Relaxed surfaces of Tl2Mn2S3O12 (P213)

Miller indices refer to the conventional cell with roughly a = 10.4 Å. A slab's termination, or an adsorbate's site, needn't be the most stable one. Unless it was free, the lattice is the bulk crystal's, which may come from another functional.

A (100) slab (8 Mn, 48 O, 12 S and 8 Tl atoms), relaxed in r2SCAN+U with the first 30 atoms held:
76
Lattice="10.2314 0 0 0 10.2314 0 0 0 25.777" pbc="T T F"
O 7.565 0.021 10.92
Tl 0.522 0.522 10.852
O 3.388 0.024 11.157
Mn 9.254 4.138 11.308
O 8.634 7.644 11.336
S 10.052 7.346 11.601
O 2.528 4.111 11.928
Mn 6.808 8.54 12.023
O 10.207 5.942 12.058
Tl 3.276 6.956 12.171
O 7.421 4.748 12.316
S 3.846 0.179 12.561
O 0.368 8.246 12.636
O 5.094 9.643 12.78
O 4.111 1.597 12.859
O 6.121 6.713 12.918
O 5.137 4.527 12.997
O 9.863 3.131 13.141
S 6.386 5.295 13.216
O 2.811 9.863 13.461
Tl 6.956 1.84 13.606
O 0.024 0.826 13.719
Mn 3.424 3.424 13.755
O 7.704 9.226 13.849
S 0.179 2.23 14.176
O 1.597 2.528 14.441
Mn 0.977 9.254 14.469
O 6.843 5.14 14.62
O 2.666 5.137 14.858
Tl 9.71 5.637 14.925
O 7.9 5.742 7.386
O 9.628 3.995 7.464
Tl 7.954 8.389 7.532
O 10.181 6.343 7.816
S 9.155 5.232 8.003
O 5.462 7.472 7.969
O 7.984 0.959 8.737
O 4.812 9.686 8.652
Mn 1.63 6.628 8.866
O 3.284 7.847 8.981
S 4.72 8.234 8.981
Tl 6.134 5.028 9.237
O 8.855 5.146 9.485
Mn 4.395 1.14 9.722
O 2.56 5.035 9.723
O 3.192 2.755 9.994
S 7.575 1.254 10.091
O 6.212 1.9 10.137
O 0.888 3.358 10.338
O 5.297 7.965 10.326
O 0.62 7.59 10.373
S 2.278 3.801 10.509
O 8.494 2.211 10.77
O 1.738 7.326 15.007
S 7.954 8.916 15.268
O 9.612 2.474 15.404
O 9.344 8.474 15.439
O 4.934 2.849 15.451
O 4.019 7.016 15.64
S 2.656 6.37 15.686
O 7.04 7.871 15.783
Mn 5.836 6.256 16.056
O 7.672 10.15 16.054
O 1.376 0.03 16.292
Tl 4.097 10.143 16.54
O 6.948 2.732 16.796
S 5.511 3.119 16.796
Mn 8.602 1.512 16.912
O 2.247 6.075 17.04
O 5.419 4.57 17.125
S 1.077 0.116 17.774
O 4.77 2.356 17.808
O 0.05 1.227 17.961
Tl 2.278 3.273 18.245
O 0.603 9.111 18.313
O 2.331 0.627 18.391

A (100) slab (8 Mn, 48 O, 12 S and 8 Tl atoms), relaxed in r2SCAN+U with the first 30 atoms held:
76
Lattice="10.2314 0 0 0 10.2314 0 0 0 25.8092" pbc="T T F"
O 2.811 9.863 10.92
Tl 6.956 1.84 11.064
O 0.024 0.826 11.177
Mn 3.424 3.424 11.213
O 7.704 9.226 11.307
S 0.179 2.23 11.635
O 1.597 2.528 11.9
Mn 0.977 9.254 11.927
O 6.843 5.14 12.078
O 2.666 5.137 12.316
Tl 9.71 5.637 12.383
O 1.985 7.421 12.536
S 8.001 8.961 12.725
O 9.643 2.45 12.883
O 4.527 2.666 12.926
O 4.29 6.843 12.929
O 9.405 8.504 12.88
S 2.886 6.386 13.084
O 7.101 7.927 13.273
Tl 4.594 9.71 13.426
O 7.782 10.21 13.493
O 1.727 10.207 13.731
O 6.713 2.588 13.91
Mn 6.093 6.093 13.882
S 5.295 2.886 14.175
O 2.588 6.121 14.502
Mn 8.54 1.692 14.596
O 5.14 4.29 14.632
Tl 1.84 3.276 14.745
O 7.927 5.484 14.89
O 2.597 5.021 7.278
O 2.563 2.642 7.811
O 0.51 3.899 7.841
O 0.31 7.371 7.9
Tl 0.969 0.693 7.963
S 2.011 3.963 8.091
O 3.349 10.145 8.584
O 8.469 8.379 8.661
Tl 2.919 6.953 8.925
S 9.757 7.739 9.064
Mn 9.438 4.566 9.174
O 2.187 4.315 9.552
Mn 6.714 8.403 9.734
O 7.447 4.469 9.83
O 9.401 6.497 9.858
S 3.817 0.123 9.953
O 0.294 8.62 9.961
O 6.162 6.505 10.166
O 5.091 9.564 10.153
O 4.148 1.534 10.252
O 5.169 4.357 10.501
O 9.842 3.117 10.595
S 6.402 5.132 10.655
O 4.727 1.999 15.214
S 1.286 10.215 15.155
O 0.054 0.76 15.308
O 9.264 3.582 15.557
O 1.045 8.842 15.643
O 10.207 5.783 15.656
O 5.41 6.728 15.849
S 8.933 4.993 15.856
O 2.331 0.646 15.979
O 4.285 8.85 15.951
Mn 1.598 6.945 16.075
O 7.303 0.8 16.257
Mn 4.323 0.549 16.635
S 4.641 7.608 16.745
Tl 8.035 8.394 16.884
O 3.353 6.968 17.148
O 8.465 5.202 17.225
S 7.126 1.153 17.717
Tl 6.084 4.423 17.846
O 5.425 7.976 17.909
O 5.626 1.217 17.968
O 7.679 2.473 17.998
O 7.713 0.095 18.531

A (110) slab (16 Mn, 96 O, 24 S and 16 Tl atoms), relaxed in r2SCAN+U with the first 88 atoms held:
152
Lattice="10.2314 0 0 0 14.4694 0 0 0 31.1609" pbc="T T F"
O 7.782 3.186 11.62
O 2.528 9.012 11.637
O 1.727 3.016 11.786
O 9.863 7.461 11.803
O 1.005 0.7 11.877
S 0.179 6.092 11.898
Tl 8.391 0 12.234
O 1.597 6.115 12.296
O 3.519 13.393 12.338
Mn 3.424 7.235 12.443
O 7.421 9.188 12.362
S 4.936 13.79 12.361
S 1.27 1.914 12.669
O 5.137 8.55 12.688
O 9.643 5.364 12.936
O 5.091 0.637 13.03
O 10.207 10.215 13.024
O 0.589 12.569 12.966
O 4.527 5.488 13.119
O 5.705 12.752 13.089
O 0.021 2.302 13.367
S 6.386 8.939 13.386
Mn 8.54 3.617 13.611
O 2.305 1.664 13.693
S 10.052 11.531 13.694
O 8.634 11.929 13.717
O 6.713 4.737 13.759
Tl 3.276 10.852 13.821
S 5.295 4.76 14.157
O 6.121 10.152 14.178
O 4.748 3.391 14.252
O 6.843 7.836 14.269
O 7.644 1.84 14.417
O 2.666 7.666 14.435
Mn 4.138 1.382 14.836
Tl 1.84 4.632 14.836
Tl 9.71 7.973 14.836
Mn 6.808 12.077 14.836
O 0.368 11.436 15.062
O 7.565 14.068 15.267
O 3.388 13.903 15.438
O 9.226 4.275 15.537
O 5.14 5.429 15.473
Tl 0.522 0 15.574
S 7.346 1.025 15.607
S 2.886 8.006 15.861
O 5.942 1.239 16.04
O 4.29 8.439 16.075
Mn 6.093 7.235 16.218
O 1.985 9.125 16.206
O 5.094 12.321 16.152
O 7.927 6.091 16.5
S 3.846 13.019 16.54
O 3.131 2.248 16.563
O 7.704 11.271 16.613
O 8.246 1.369 16.726
S 8.961 5.068 16.75
O 2.588 6.816 16.676
O 2.811 11.995 16.789
O 10.21 5.766 17.138
O 7.101 8.962 17.084
Mn 0.977 10.852 17.071
O 0.826 2.379 17.249
O 9.405 9.648 17.215
S 8.001 10.081 17.429
S 2.23 2.593 17.682
Tl 5.637 3.617 17.716
O 0.024 12.658 17.816
O 4.111 13.811 17.753
O 8.504 4.184 17.852
O 2.45 4.019 18.022
O 5.484 6.651 18.227
Mn 9.254 2.235 18.453
Mn 1.692 6.01 18.453
Tl 4.594 10.114 18.453
Tl 6.956 13.454 18.453
O 2.528 1.777 18.872
O 7.782 10.421 18.855
O 9.863 0.226 19.037
O 1.727 10.251 19.02
O 1.005 7.935 19.112
S 0.179 13.327 19.132
Tl 8.391 7.235 19.468
O 1.597 13.35 19.53
O 7.421 1.953 19.597
O 3.519 6.158 19.573
S 4.936 6.556 19.596
Mn 3.424 0 19.678
O 2.392 0.43 7.268
Tl 1.686 12.272 7.578
Tl 1.653 7.581 7.992
O 3.909 6.505 8.056
O 9.391 11.779 8.137
O 4.45 0.742 8.52
S 2.949 0.674 8.588
Mn 6.24 0.107 9.216
O 2.468 1.926 9.203
O 7.577 13.001 9.182
O 7.765 3.973 9.328
O 2.524 5.023 9.335
S 3.846 5.734 9.305
O 3.02 9.479 9.288
O 4.948 4.763 9.408
S 8.813 12.186 9.409
O 2.599 13.966 9.464
O 7.376 1.631 9.85
Mn 1.118 3.619 9.9
O 9.577 2.533 10.077
O 0.755 9.579 10.068
S 8.14 2.876 10.195
O 8.356 10.989 10.206
O 9.785 12.964 10.214
S 2.179 9.818 10.446
O 3.924 6.668 10.459
O 0.019 5.422 10.59
Tl 5.619 10.784 10.594
O 2.371 11.257 10.781
Tl 6.898 5.921 10.912
O 5.479 13.857 10.987
Tl 4.551 2.807 11.13
Mn 1.633 13.249 11.2
Mn 9.31 9.436 11.324
S 1.259 9.158 19.915
O 5.093 1.575 20.169
O 9.621 12.603 20.165
O 10.143 2.856 20.264
O 0.949 5.05 20.251
O 5.671 5.486 20.319
O 5.108 7.862 20.252
O 4.812 13.125 20.394
O 0.002 9.543 20.588
S 6.46 1.789 20.728
Mn 8.475 10.748 20.797
O 8.895 4.834 20.915
O 2.304 8.896 20.935
S 10.23 4.168 20.98
Tl 3.232 3.75 21.063
O 4.774 10.838 21.051
O 6.852 12.08 21.086
S 5.392 12.172 21.403
O 6.893 0.673 21.563
O 6.415 3.041 21.55
O 7.493 9.056 21.599
Mn 7.069 4.967 21.776
Mn 4.2 9.038 21.755
Tl 9.42 0.587 21.895
O 0.44 3.934 22.338
O 7.286 6.822 22.455
S 7.092 8.272 22.821
O 5.117 12.544 22.753
O 5.617 8.465 23.042
O 7.849 8.63 23.975

A (111) slab (16 Mn, 96 O, 24 S and 16 Tl atoms), relaxed in r2SCAN+U with the first 66 atoms held:
152
Lattice="14.4694 0 0 7.2347 12.5309 0 0 0 27.7226" pbc="T T F"
Tl 13.732 3.751 11.594
Tl 18.825 10.016 11.594
Tl 10.852 11.294 11.594
O 12.742 0.323 11.923
O 10.433 1.087 11.887
O 1.143 1.334 11.923
O 2.959 2.952 11.887
Mn 14.469 8.354 11.919
O 8.312 8.492 11.887
O 7.819 10.874 11.923
O 5.865 1.465 12.293
O 10.268 4.347 12.293
O 5.571 6.719 12.293
S 11.623 0.859 12.725
S 2.167 2.035 12.725
S 7.914 9.636 12.725
Tl 7.235 4.177 12.799
Tl 17.072 5.679 12.958
Tl 10.852 7.437 12.958
Tl 15.484 11.945 12.958
O 14.038 6.586 13.107
O 16.217 8.865 13.107
O 13.154 9.612 13.107
O 3.05 1.025 13.361
O 12.056 2.129 13.361
O 6.597 9.376 13.361
O 15.938 2.831 13.763
O 8.952 9.843 13.763
O 18.518 12.388 13.763
O 12.579 5.007 14.16
O 18.313 8.39 14.16
O 12.516 11.664 14.16
Mn 4.999 1.291 14.285
O 9.046 2.476 14.343
O 4.856 3.458 14.343
Mn 10.852 3.684 14.285
O 7.802 6.596 14.343
Mn 5.853 7.556 14.285
S 13.698 5.941 14.398
S 16.944 8.892 14.398
S 12.766 10.228 14.398
Tl 0 0 14.615
O 14.888 5.228 14.892
O 11.553 9.554 14.892
O 16.968 10.28 14.892
O 7.009 1.451 15.113
O 9.709 5.344 15.113
O 4.987 5.736 15.113
O 13.265 6.964 15.384
O 16.275 8.006 15.384
O 13.868 10.092 15.384
S 8.377 1.843 15.507
S 4.642 4.355 15.507
S 8.685 6.333 15.507
Mn 15.694 3.47 15.826
Mn 9.627 9.735 15.826
Mn 18.087 11.857 15.826
O 9.105 0.616 15.911
O 3.216 4.338 15.911
O 9.383 7.577 15.911
O 13.769 2.529 15.967
O 19.864 10.66 15.967
O 9.775 11.873 15.967
O 4.255 1.026 16.309
O 11.454 3.172 16.309
O 5.996 8.333 16.309
O 1.952 0.366 7.246
O 13.182 1.497 7.25
O 6.586 10.673 7.253
O 4.071 0.068 8.405
O 12.377 3.491 8.387
O 5.258 8.973 8.378
S 2.658 0.581 8.46
S 12.635 2.011 8.456
O 16.508 6.723 8.474
O 12.037 7.404 8.474
S 6.409 9.937 8.456
O 14.864 10.932 8.473
Mn 12.524 5.421 8.674
Mn 17.983 8.136 8.674
Mn 12.905 11.505 8.676
O 11.336 1.362 8.814
O 2.739 2.03 8.821
O 7.62 9.137 8.816
O 14.495 5.606 9.173
O 12.076 9.706 9.171
O 16.842 9.754 9.173
O 13.568 1.817 9.643
S 15.822 6.068 9.611
S 11.815 8.326 9.611
S 15.775 10.669 9.611
O 20.575 10.839 9.645
O 9.25 12.397 9.64
Mn 9.698 1.479 9.962
O 5.487 2.266 10.031
Mn 3.666 3.393 9.961
O 9.766 3.621 10.029
O 6.456 6.646 10.031
Mn 8.342 7.661 9.961
O 16.591 4.901 10.088
O 10.42 8.244 10.091
O 16.398 11.92 10.087
Mn 21.699 12.53 10.27
O 11.427 5.342 10.475
O 18.603 7.225 10.472
O 13.389 12.498 10.473
O 15.683 7.013 10.747
O 12.704 7.976 10.745
O 15.028 10.074 10.747
O 7.716 1.797 10.818
O 4.929 4.954 10.815
O 9.062 5.787 10.816
S 6.294 1.39 10.875
S 10.122 4.756 10.874
S 5.292 6.388 10.874
Mn 14.469 8.354 16.462
O 12.165 0.87 16.703
O 1.906 1.561 16.704
O 8.403 2.718 16.733
O 5.388 3.895 16.733
O 7.914 5.918 16.733
O 7.633 10.099 16.704
S 2.963 0.483 16.804
S 12.569 2.324 16.804
S 6.172 9.723 16.804
Mn 7.235 4.177 17.186
Tl 11.998 5.696 17.664
Tl 18.007 7.544 17.664
Tl 13.407 11.828 17.665
O 15.431 4.344 17.811
O 15.374 6.798 17.752
O 12.668 8.347 17.751
O 10.515 9.525 17.81
O 15.366 9.915 17.753
O 17.462 11.192 17.812
O 3.081 0.124 18.218
O 12.821 2.606 18.218
O 5.801 9.8 18.218
Tl 0 0 18.31
S 15.369 5.592 18.64
S 11.629 8.957 18.638
S 16.411 10.515 18.64
Tl 10.104 1.129 18.715
Tl 3.161 3.217 18.714
Tl 8.441 8.185 18.714
O 14.134 5.614 19.433
O 17.009 9.436 19.437
O 12.267 10.018 19.428
O 16.58 5.63 19.484
O 11.057 7.892 19.486
O 15.772 11.546 19.482
Tl 14.468 8.353 20.243
